Relaxed structures: Pnma Ca2SiO4(010) on Pbcn CaNb2O6(100)

1 cell of Ca2SiO4(010) on 2 of CaNb2O6(100), with [001] along [001]; the film is strained by +2.7% and +2.6% in the plane and −2.1% along its normal. The learned potential PET-MAD placed the film on the substrate, for up to three pairs of terminations. DFT then relaxed up to 6 Å on each side of the interface, with the rest of the substrate held and the rest of the film rigid, and the same atoms of each slab alone.

The interface (36 Ca, 24 Nb, 120 O and 12 Si atoms), relaxed in r2SCAN+rVV10:
192
Lattice="5.2063 0 0 0 11.4731 0 0 0 56" pbc="T T F"
Ca 3.979 4.185 6.919
Ca 3.979 9.922 6.919
O 3.167 2.338 7.704
O 3.167 8.075 7.704
O 0.584 3.453 7.841
O 0.584 9.189 7.841
O 5.064 0.3 7.909
O 5.064 6.037 7.909
O 2.55 5.35 8.007
O 2.55 11.087 8.007
Nb 3.648 1.117 8.897
Nb 3.648 6.853 8.897
Nb 1.05 4.713 9.008
Nb 1.05 10.45 9.008
O 1.937 0.835 10.091
O 4.553 4.96 10.141
O 1.937 6.572 10.091
O 4.553 10.697 10.141
O 4.552 2.091 10.317
O 4.552 7.827 10.317
O 1.954 3.67 10.364
O 1.954 9.406 10.364
Nb 1.037 1.801 11.507
Nb 3.646 3.944 11.511
Nb 1.037 7.537 11.507
Nb 3.646 9.68 11.511
O 2.544 2.479 12.499
O 5.147 3.258 12.499
O 2.544 8.215 12.499
O 5.147 8.994 12.499
O 0.49 0.541 12.651
O 3.093 5.195 12.651
O 0.49 6.278 12.651
O 3.093 10.932 12.651
Ca 3.905 1.287 13.98
Ca 1.302 4.449 13.98
Ca 3.905 7.024 13.98
Ca 1.302 10.186 13.98
O 2.113 0.541 15.309
O 4.716 5.195 15.309
O 2.113 6.278 15.309
O 4.716 10.932 15.309
O 0.059 2.479 15.461
O 2.663 3.258 15.461
O 0.059 8.215 15.461
O 2.663 8.994 15.461
Nb 1.562 1.794 16.452
Nb 4.165 3.942 16.452
Nb 1.562 7.531 16.452
Nb 4.165 9.679 16.452
O 3.25 2.077 17.616
O 0.647 3.659 17.616
O 3.25 7.814 17.616
O 0.647 9.396 17.616
O 0.647 0.791 17.834
O 3.25 4.945 17.834
O 0.647 6.528 17.834
O 3.25 10.682 17.834
Nb 4.165 1.074 18.998
Nb 1.562 4.662 18.998
Nb 4.165 6.811 18.998
Nb 1.562 10.399 18.998
O 2.663 0.39 19.989
O 0.059 5.347 19.989
O 2.663 6.126 19.989
O 0.059 11.084 19.989
O 4.716 2.327 20.142
O 2.113 3.41 20.142
O 4.716 8.063 20.142
O 2.113 9.146 20.142
Ca 1.302 1.581 21.47
Ca 3.905 4.156 21.47
Ca 1.302 7.317 21.47
Ca 3.905 9.892 21.47
O 3.093 2.327 22.799
O 0.49 3.41 22.799
O 3.093 8.063 22.799
O 0.49 9.146 22.799
O 5.147 0.39 22.951
O 2.544 5.347 22.951
O 5.147 6.126 22.951
O 2.544 11.084 22.951
Nb 3.654 1.067 23.934
Nb 1.028 4.676 23.934
Nb 1.039 10.391 23.942
Nb 3.639 6.821 23.956
O 1.96 0.791 25.124
O 4.551 4.957 25.128
O 1.971 6.513 25.124
O 4.557 10.699 25.079
O 4.569 2.042 25.346
O 1.927 3.639 25.349
O 4.567 7.817 25.312
O 2.006 9.405 25.279
Nb 1.073 1.832 26.462
Nb 3.593 3.991 26.522
Nb 1.06 7.55 26.506
Nb 3.67 9.681 26.483
O 0.058 9.126 27.284
O 2.587 2.448 27.488
O 5.166 3.284 27.455
O 2.529 8.325 27.521
O 2.964 5.112 27.724
O 0.425 6.379 27.656
O 3.239 10.981 27.676
O 0.629 0.623 27.759
Ca 1.413 10.086 28.686
Ca 4.051 1.41 28.83
Ca 0.944 4.706 28.948
O 4.399 3.374 30.117
O 5.01 9.333 30.115
O 4.316 5.939 31.022
O 5.002 0.363 31.093
O 2.079 4.344 31.143
Si 3.723 4.419 31.196
Ca 3.493 8.145 31.245
O 1.992 10.237 31.208
Si 0.355 10.276 31.305
Ca 0.66 2.437 31.613
O 4.416 3.891 32.625
Ca 0.763 5.717 32.677
O 4.848 9.666 32.66
Ca 3.315 11.399 32.716
O 1.921 1.723 33.244
O 2.31 7.491 33.156
O 4.753 1.017 34.444
O 2.298 5.226 34.442
O 4.629 6.725 34.434
Si 1.175 0.974 34.514
Ca 3.38 3.155 34.537
Si 2.992 6.735 34.459
Ca 0.773 8.867 34.512
O 1.835 10.933 34.499
O 1.863 1.739 35.789
O 2.331 7.476 35.788
Ca 0.796 5.642 36.129
Ca 3.4 11.378 36.13
O 4.468 3.806 36.47
O 4.934 9.542 36.472
O 4.966 0.325 37.781
Ca 0.814 2.417 37.78
Si 3.775 4.537 37.78
O 2.139 4.554 37.778
O 4.437 6.062 37.78
Ca 3.385 8.151 37.78
Si 0.421 10.273 37.781
O 2.057 10.286 37.78
O 4.466 3.807 39.092
O 4.935 9.544 39.093
Ca 0.796 5.641 39.431
Ca 3.399 11.376 39.431
O 1.862 1.739 39.77
O 2.332 7.476 39.768
Si 1.171 1.007 41.081
O 4.742 0.99 41.083
Ca 3.416 3.128 41.082
O 2.363 5.221 41.081
Si 3.024 6.746 41.08
O 4.66 6.734 41.081
Ca 0.777 8.867 41.082
O 1.834 10.956 41.082
O 1.863 1.739 42.391
O 2.331 7.476 42.391
Ca 0.796 5.642 42.731
Ca 3.4 11.378 42.733
O 4.468 3.806 43.073
O 4.934 9.542 43.074
O 4.449 6.126 44.338
Ca 3.4 8.194 44.348
O 4.915 0.277 44.423
Ca 0.752 2.355 44.368
O 2.171 4.616 44.379
Si 3.801 4.594 44.35
O 2.044 10.25 44.412
Si 0.408 10.258 44.406
O 4.554 3.903 45.636
O 4.993 9.448 45.716
Ca 0.833 5.728 45.949
O 1.883 1.664 46.212
Ca 3.331 11.308 46.219
O 2.486 7.551 46.463
Ca 3.318 3.007 47.31
O 4.628 1.204 47.368
O 2.48 5.133 47.501
Si 1.015 1.26 47.607
Ca 1.001 8.953 47.632
Si 3.096 6.659 47.719
O 4.736 6.556 47.818
O 1.58 11.189 47.878
O 1.344 2.583 48.575
O 2.268 7.153 49.033
Ca 1.006 5.193 49.081

The strained slab of Pnma Ca2SiO4(010) alone (24 Ca, 48 O and 12 Si atoms), relaxed in r2SCAN+rVV10:
84
Lattice="5.2063 0 0 0 11.4731 0 0 0 33.6" pbc="T T F"
Ca 3.608 0.352 7.144
O 4.867 9.869 7.194
O 3.954 2.971 7.659
O 4.187 5.834 8.358
O 2.128 10.467 8.406
Si 0.489 10.36 8.51
Si 3.62 4.289 8.629
Ca 3.607 8.062 8.605
O 5.074 0.413 8.724
Ca 0.714 2.547 8.911
O 2.024 4.344 8.864
O 5.09 9.469 9.766
O 4.487 3.885 10.024
Ca 0.727 5.714 10.008
Ca 3.429 11.299 10.275
O 2.392 7.564 10.515
O 1.942 1.639 10.59
O 2.311 5.262 11.809
Si 3.012 6.754 11.825
O 4.649 6.762 11.821
Si 1.196 0.947 11.879
O 4.771 0.923 11.85
Ca 3.354 3.185 11.864
Ca 0.795 8.823 11.886
O 1.85 10.889 11.891
O 1.863 1.737 13.156
O 2.331 7.474 13.156
Ca 0.796 5.64 13.496
Ca 3.4 11.376 13.498
O 4.468 3.804 13.838
O 4.934 9.54 13.839
O 4.966 0.323 15.148
Ca 0.814 2.415 15.147
Si 3.775 4.536 15.148
O 2.139 4.553 15.146
O 4.437 6.061 15.147
Ca 3.385 8.149 15.148
Si 0.421 10.271 15.149
O 2.057 10.284 15.147
O 4.466 3.805 16.459
O 4.935 9.543 16.461
Ca 0.796 5.639 16.799
Ca 3.399 11.374 16.799
O 1.862 1.737 17.137
O 2.331 7.474 17.136
Si 1.171 1.005 18.448
Ca 3.416 3.127 18.449
O 2.363 5.219 18.448
Si 3.023 6.745 18.448
O 4.659 6.732 18.448
Ca 0.777 8.865 18.45
O 1.834 10.954 18.449
O 4.742 0.988 18.45
O 1.863 1.737 19.759
O 2.331 7.474 19.758
Ca 0.796 5.64 20.098
Ca 3.4 11.376 20.1
O 4.468 3.804 20.44
O 4.934 9.54 20.442
Ca 0.752 2.353 21.736
O 2.171 4.614 21.746
Si 3.801 4.592 21.718
O 4.449 6.124 21.706
Ca 3.4 8.192 21.716
O 4.915 0.275 21.79
O 2.043 10.248 21.78
Si 0.408 10.256 21.774
O 4.554 3.901 23.003
O 4.993 9.447 23.084
Ca 0.833 5.726 23.317
O 1.883 1.662 23.58
Ca 3.331 11.306 23.587
O 2.486 7.55 23.83
O 4.628 1.202 24.736
Ca 3.318 3.005 24.677
O 2.48 5.131 24.869
Si 1.015 1.258 24.975
Ca 1.001 8.951 24.999
Si 3.096 6.657 25.087
O 4.735 6.554 25.186
O 1.58 11.187 25.246
O 1.344 2.582 25.942
Ca 1.006 5.191 26.449
O 2.268 7.151 26.401
